Relaxed point defects in Ag2In2TeSe3 (C2)

Each is one defect in a periodic cell, named by the atoms that it adds and removes. Nearby atoms may have rearranged, and its site needn't be the most stable one. Unless it was free, the lattice is the bulk crystal's, which may come from another functional.

In in place of one Se atom (Ag12In13Se17Te6, charge -1), relaxed in r2SCAN+rVV10:
48
Lattice="3.9253 -9.2522 5.5737 3.9253 9.2522 5.5737 -5.6296 0 11.147" pbc="T T T"
Se 1.301 -4.565 4.04
In 0.95 1.727 4.818
Ag -1.019 -0.279 5.05
Te 3.808 4.536 5.484
Ag 1.904 -2.956 6.033
Ag 1.78 3.281 6.907
Se -0.131 -1.557 7.1
In 4.6 0.028 7.628
In 4.615 6.214 7.589
In 4.601 -6.026 8.003
Se 2.404 -4.435 8.134
Se 2.628 7.793 8.319
Se 2.641 1.505 8.563
In 0.514 -5.98 8.891
In 0.499 0.099 9.031
In 0.512 6.409 9.018
Se 5.252 -1.491 9.663
Se -1.516 1.607 9.69
Ag 3.248 -3.131 10.214
Ag -3.479 -0.041 10.515
Ag 3.363 3.101 10.564
Te 1.048 -7.604 11.119
Te 1.146 4.661 11.089
Te 1.159 -1.563 11.155
Ag -0.953 -3.233 11.757
Ag 5.87 -0.021 11.758
Ag -1.027 3.111 11.85
Se -2.886 -1.617 12.527
Se 3.681 -4.358 12.591
Se 3.859 1.538 12.602
In 1.804 -6.039 13.307
In 1.746 0.15 13.279
In 1.725 6.24 13.311
Se -0.338 1.536 13.819
Se -0.268 -4.597 13.896
Se -0.269 7.769 13.967
In -2.693 0.302 14.439
In -2.332 6.243 14.451
In -2.297 -6.102 14.575
Se 2.319 4.592 15.232
Se 2.42 -1.388 15.304
Ag 0.49 -3.095 15.915
Ag 0.338 2.959 15.898
Te -1.586 -1.435 16.531
Te -1.599 -7.585 16.779
Ag 2.865 -0.007 17.509
Se 0.929 -4.529 18.058
Se 0.923 1.645 18.127

In in place of one Te atom (Ag12In13Se18Te5, charge +1), relaxed in r2SCAN+rVV10:
48
Lattice="3.9253 -9.2522 5.5737 3.9253 9.2522 5.5737 -5.6296 0 11.147" pbc="T T T"
Se 1.399 -4.594 4.094
Se 1.438 1.643 4.375
Ag -0.59 0.069 4.838
Te 3.901 4.618 5.549
Ag 1.712 -3.189 6.344
Ag 1.767 3.157 6.54
Se -0.169 -1.448 6.987
In 4.483 0.118 7.61
In 4.593 6.217 7.703
In 4.595 -6.345 7.816
Se 2.608 -4.655 8.338
Se 2.59 7.767 8.397
Se 2.485 1.555 8.465
In 0.507 -6.014 9.02
In 0.412 0.084 9.027
In 0.471 6.305 8.985
Se -1.5 -4.469 9.691
Se 5.279 -1.334 9.679
Se -1.611 1.665 9.702
Ag 3.34 -3.04 10.3
Ag -3.351 -0.18 10.306
Ag 3.308 3.164 10.395
Te 1.092 -7.732 11.126
Te 1.111 -1.617 11.125
Te 1.105 4.646 11.125
Ag -1.125 -3.047 11.933
Ag -1.115 3.177 11.85
Ag 5.573 -0.159 11.967
Se 3.699 -4.471 12.551
Se -3.064 -1.352 12.586
Se 3.814 1.666 12.552
In 1.699 -6.02 13.231
In 1.796 0.083 13.231
In 1.742 6.316 13.255
Se -0.284 1.553 13.776
Se -0.401 -4.648 13.911
Se -0.375 7.774 13.859
In -2.395 -6.333 14.39
In -2.387 6.227 14.537
In -2.277 0.12 14.65
Se 2.388 -1.451 15.265
Ag 0.405 3.194 15.676
Ag 0.494 -3.171 15.9
In -1.7 -7.875 16.667
Te -1.712 -1.661 16.702
Ag 2.768 0.065 17.426
Se 0.744 1.651 17.845
Se 0.803 -4.579 18.15

In in place of one Te atom (Ag12In13Se18Te5, charge +3), relaxed in r2SCAN+rVV10:
48
Lattice="3.9253 -9.2522 5.5737 3.9253 9.2522 5.5737 -5.6296 0 11.147" pbc="T T T"
Se 1.256 1.465 4.148
Se 1.26 -4.574 4.152
Ag -0.756 -0.056 4.933
Te 3.892 4.573 5.586
Ag 1.734 -2.996 6.198
Ag 1.702 3.007 6.252
Se -0.159 -1.436 7.062
In 4.383 0.171 7.657
In 4.553 6.25 7.703
In 4.672 -5.755 8.315
Se 2.461 -4.519 8.258
Se 2.421 1.658 8.396
Se 2.579 7.786 8.382
In 0.473 -6.057 9.038
In 0.499 6.311 8.994
In 0.432 0.12 9.078
Se 5.315 -1.39 9.636
Se -1.507 -4.512 9.747
Se -1.621 1.63 9.727
Ag -3.279 -0.271 10.347
Ag 3.328 -3.147 10.353
Ag 3.174 3.136 10.427
Te 1.185 -1.579 11.139
Te 1.083 -7.694 11.172
Te 1.041 4.669 11.165
Ag -0.99 -3.086 11.932
Ag -1.063 3.04 11.868
Ag 5.449 -0.217 11.986
Se 3.808 1.688 12.54
Se 3.779 -4.515 12.576
Se -2.99 -1.473 12.59
In 1.815 0.112 13.248
In 1.779 -6.033 13.272
In 1.818 6.257 13.293
Se -0.332 7.764 13.849
Se -0.23 1.599 13.876
Se -0.243 -4.54 14.014
In -2.396 -5.878 14.292
In -2.24 0.128 14.53
In -2.261 6.177 14.549
Se 2.444 -1.413 15.267
Ag 0.444 3.12 15.878
Ag 0.528 -3.003 16.019
Te -1.686 -1.535 16.686
Ag 2.807 0.062 17.426
Se 0.901 -4.587 18.135
Se 0.829 1.633 18.082
In 1.899 0.607 21.246

In in place of one Te atom (Ag12In13Se18Te5, charge -3), relaxed in r2SCAN+rVV10:
48
Lattice="3.9253 -9.2522 5.5737 3.9253 9.2522 5.5737 -5.6296 0 11.147" pbc="T T T"
Se 1.449 -4.591 4.084
Se 1.248 1.745 4.126
Ag -0.59 0.053 4.863
Te 3.924 -1.507 5.571
Ag 1.769 -3.181 6.269
Ag 1.86 3.082 6.278
Se -0.151 -1.47 6.994
Se -0.116 4.706 7.035
In 4.209 -6.231 7.407
In 4.65 0.199 7.657
In 4.601 6.305 7.817
Se 2.596 1.649 8.354
Se 2.502 -4.438 8.481
Se 2.47 7.699 8.497
In 0.479 0.225 8.921
In 0.504 -5.965 9.011
In 0.438 6.213 9.1
Se 5.193 -1.413 9.657
Se -1.619 1.631 9.665
Ag -3.369 -0.216 10.3
Ag 3.43 3.097 10.409
Ag 3.264 -2.984 10.553
Te 1.112 -7.664 11.14
Te 1.119 -1.356 11.149
Te 1.109 4.433 11.147
Ag -1.032 -2.98 11.736
Ag -1.224 3.09 11.858
Ag 5.591 -0.197 11.983
Se -2.959 -1.412 12.636
Se 3.835 1.647 12.615
In 1.782 6.212 13.194
In 1.717 -5.971 13.274
In 1.746 0.239 13.373
Se -0.275 -4.438 13.806
Se -0.255 7.692 13.781
Se -0.377 1.661 13.926
In -2.38 6.29 14.467
In -2.419 0.204 14.633
In -1.985 -6.222 14.89
Se 2.37 -1.462 15.292
Se 2.337 4.709 15.26
Ag 0.45 -3.172 16.014
Ag 0.363 3.077 16.009
In -1.698 -8.312 16.717
Te -1.7 4.782 16.718
Ag 2.807 0.061 17.423
Se 0.767 -4.595 18.193
Se 0.975 1.751 18.169

In in place of one Te atom (Ag12In13Se18Te5, charge +2, atomic moments summing to 0.6 μB), relaxed in r2SCAN+rVV10:
48
Lattice="3.9253 -9.2522 5.5737 3.9253 9.2522 5.5737 -5.6296 0 11.147" pbc="T T T"
Se 1.287 -4.59 4.13
Se 1.235 1.451 4.09
Ag -0.784 -0.06 4.936
Te 3.877 4.625 5.526
Ag 1.723 -3.005 6.146
Ag 1.714 3.008 6.188
Se -0.154 -1.441 7.05
In 4.485 0.221 7.619
In 4.584 6.205 7.708
Se 2.455 -4.523 8.226
In 4.706 -5.688 8.349
Se 2.444 1.652 8.333
Se 2.578 7.736 8.397
In 0.469 -6.062 9.007
In 0.455 0.137 9.046
In 0.477 6.279 8.974
Se 5.274 -1.358 9.625
Se -1.517 -4.51 9.686
Se -1.607 1.637 9.707
Ag 3.339 -3.13 10.315
Ag -3.224 -0.296 10.365
Ag 3.194 3.132 10.368
Te 1.175 -1.572 11.117
Te 1.045 4.65 11.146
Te 1.065 -7.684 11.154
Ag -0.97 -3.141 11.889
Ag -1.098 3.071 11.851
Ag 5.369 -0.289 12.026
Se 3.759 -4.532 12.543
Se 3.78 1.682 12.513
Se -2.948 -1.519 12.602
In 1.788 0.105 13.244
In 1.727 -6.008 13.269
In 1.776 6.288 13.259
Se -0.301 7.843 13.818
Se -0.25 1.612 13.856
Se -0.325 -4.596 13.979
In -2.231 0.11 14.533
In -2.259 6.313 14.541
In -2.326 -6.166 14.643
Se 2.43 -1.425 15.255
Ag 0.489 -3.052 15.924
Ag 0.432 3.141 15.87
In -1.882 -8.589 16.327
Te -1.679 -1.53 16.692
Ag 2.733 0.1 17.39
Se 0.91 -4.515 18.146
Se 0.84 1.732 18.071

In in place of one Te atom (Ag12In13Se18Te5, charge -2, atomic moments summing to 0.5 μB), relaxed in r2SCAN+rVV10:
48
Lattice="3.9253 -9.2522 5.5737 3.9253 9.2522 5.5737 -5.6296 0 11.147" pbc="T T T"
Se 1.39 -4.537 4.108
Se 1.303 1.75 4.128
Ag -0.567 0.096 4.869
Ag 1.766 -3.15 6.307
Ag 1.837 3.078 6.304
Se -0.155 -1.429 7.008
In 4.345 -6.241 7.383
In 4.604 0.193 7.652
In 4.577 6.305 7.789
Se 2.542 -4.503 8.427
Se 2.55 1.637 8.386
Se 2.491 7.747 8.491
In 0.518 -5.972 9.002
In 0.465 0.193 8.978
In 0.445 6.262 9.069
Se 5.17 -1.441 9.633
Se -1.572 -4.538 9.671
Se -1.607 1.646 9.689
Ag -3.307 -0.26 10.336
Ag 3.376 3.127 10.412
Ag 3.265 -3.052 10.501
Te 1.112 -7.665 11.138
Te 1.112 -1.442 11.143
Te 1.108 4.534 11.149
Ag -1.047 -3.046 11.785
Ag -1.166 3.114 11.867
Ag 5.532 -0.251 11.953
Se 3.794 -4.54 12.618
Se 3.827 1.652 12.59
Se -2.949 -1.435 12.662
In 1.773 6.267 13.224
In 1.705 -5.976 13.276
In 1.761 0.197 13.307
Se -0.278 7.749 13.797
Se -0.311 -4.499 13.853
Se -0.326 1.64 13.901
In -2.359 6.299 14.497
In -2.375 0.197 14.644
In -2.112 -6.232 14.908
Se 2.378 -1.424 15.279
Ag 0.456 -3.144 15.974
Ag 0.389 3.073 15.985
In -1.703 -8.357 16.717
Te -1.703 -1.523 16.719
Te -1.7 4.749 16.716
Ag 2.787 0.104 17.416
Se 0.831 -4.537 18.171
Se 0.919 1.754 18.168

In in place of one Ag atom (Ag11In13Se18Te6, charge +2), loosely relaxed in r2SCAN+rVV10:
48
Lattice="3.9253 -9.2522 5.5737 3.9253 9.2522 5.5737 -5.6296 0 11.147" pbc="T T T"
Se 1.305 -4.57 4.141
Se 1.255 1.596 4.14
In -0.725 0.034 4.858
Te 3.951 -1.571 5.611
Te 3.914 4.639 5.576
Ag 1.78 -3.126 6.276
Ag 1.761 3.079 6.303
Se -0.164 -1.423 6.98
In 4.503 -6.009 7.655
In 4.604 0.123 7.721
In 4.642 6.23 7.721
Se 2.559 1.622 8.325
Se 2.507 -4.528 8.387
Se 2.544 7.766 8.397
In 0.453 -6.019 8.886
In 0.535 0.192 9.036
In 0.409 6.279 9.056
Se -1.516 -4.518 9.68
Se 5.219 -1.436 9.727
Se -1.527 1.622 9.7
Ag 3.271 -3.049 10.432
Ag -3.454 -0.021 10.414
Ag 3.29 3.047 10.403
Te 1.077 -1.537 11.125
Te 1.123 4.597 11.128
Te 1.037 -7.659 11.155
Ag -1.063 -3.117 11.876
Ag 5.697 0.004 11.882
Ag -1.055 3.054 11.869
Se 3.784 -4.497 12.576
Se -2.981 -1.452 12.578
Se 3.73 1.596 12.563
In 1.691 0.123 13.274
In 1.679 6.258 13.262
In 1.809 -5.994 13.35
Se -0.283 -4.574 13.916
Se -0.292 7.777 13.943
Se -0.331 1.621 13.953
In -2.309 -6.075 14.57
In -2.274 0.03 14.593
In -2.346 6.299 14.585
Se 2.347 -1.449 15.27
Ag 0.461 -3.157 16.008
Ag 0.464 3.101 15.988
Te -1.688 -7.729 16.718
Ag 2.821 -0.087 17.46
Se 0.964 1.643 18.137
Se 0.943 -4.565 18.195

One Ag vacancy (Ag23In24Se36Te12, charge -1), relaxed in r2SCAN+rVV10:
95
Lattice="1.1105 9.2522 11.1472 -1.1105 9.2522 -11.1472 -13.4801 6.1681 -0.0005" pbc="T T T"
Se -5.176 10.868 -9.701
Se -11.941 13.961 -9.692
Se -9.242 10.844 -8.377
Se -2.457 7.885 -8.104
In -4.511 12.394 -7.658
In -11.357 15.575 -7.704
Se -13.499 16.876 -7.052
Se -6.541 13.923 -7.004
Ag -8.513 12.304 -6.288
Te -3.584 10.694 -5.676
Te -10.671 13.885 -5.586
Ag -12.88 18.368 -4.996
Ag -5.861 9.387 -4.915
Ag -6.067 15.403 -4.852
Ag -12.945 12.466 -4.816
Se -1.408 7.953 -4.271
Se -7.954 10.85 -4.138
Se -1.266 13.92 -4.113
Se -8.024 17.031 -4.132
In -3.243 6.321 -3.462
In -10.012 9.383 -3.451
In -3.296 12.366 -3.488
In -10.057 15.532 -3.434
Se -5.331 7.778 -2.834
Se -12.067 10.883 -2.847
Se -5.298 13.904 -2.811
Se -12.099 17.022 -2.811
In -0.608 3.216 -2.154
In -7.364 6.297 -2.165
In -0.663 9.328 -2.205
In -7.356 12.451 -2.154
In -0.649 15.519 -2.145
In -7.375 18.604 -2.145
Se -2.631 4.726 -1.475
Se -9.391 7.796 -1.459
Se -2.625 10.884 -1.429
Se -9.372 13.958 -1.447
Se -2.614 17.075 -1.399
Se -9.387 20.121 -1.447
Ag -4.574 9.227 -0.765
Ag -4.558 15.402 -0.76
Ag -11.365 18.501 -0.754
Ag -4.557 3.074 -0.709
Ag -11.344 6.167 -0.701
Ag -11.32 12.303 -0.746
Te -0.025 1.57 0.006
Te -6.733 4.643 -0.013
Te -0.002 7.716 -0.028
Te -6.728 10.811 0.005
Te 0.004 13.942 0.049
Te -6.727 16.958 0.001
Ag -2.166 6.153 0.716
Ag -8.889 9.223 0.729
Ag -2.145 12.342 0.734
Ag -8.903 15.411 0.737
Ag -8.899 21.585 0.722
Ag -2.091 18.396 0.877
Se -4.115 7.793 1.446
Se -10.847 10.855 1.443
Se -10.849 17.056 1.428
Se -4.081 13.996 1.453
In -6.08 12.466 2.146
In -12.852 15.529 2.127
In -6.074 18.612 2.149
In -6.105 6.255 2.169
In -12.84 9.333 2.202
In -12.905 21.798 2.196
Se -1.41 4.682 2.769
Se -8.152 7.752 2.798
Se -1.402 10.853 2.796
Se -8.143 13.928 2.792
In -3.438 9.357 3.435
In -10.186 12.433 3.419
In -3.383 15.593 3.424
In -10.201 18.645 3.413
Se -5.456 10.87 4.129
Se -12.196 13.954 4.117
Se -12.183 20.176 4.143
Se -5.431 17.064 4.152
Ag -0.655 12.376 4.841
Ag -7.382 15.432 4.833
Ag -0.636 6.102 4.86
Ag -7.416 9.244 4.853
Te -2.785 7.718 5.589
Te -9.606 10.776 5.576
Te -2.841 13.899 5.572
Te -9.559 16.983 5.556
Ag -4.987 12.32 6.308
Ag -11.719 15.407 6.3
Se -0.177 10.894 7.007
Se -6.941 13.957 7.01
In -2.171 9.373 7.743
In -8.95 12.44 7.714
Se -4.226 10.851 8.371
Se -10.975 13.938 8.371
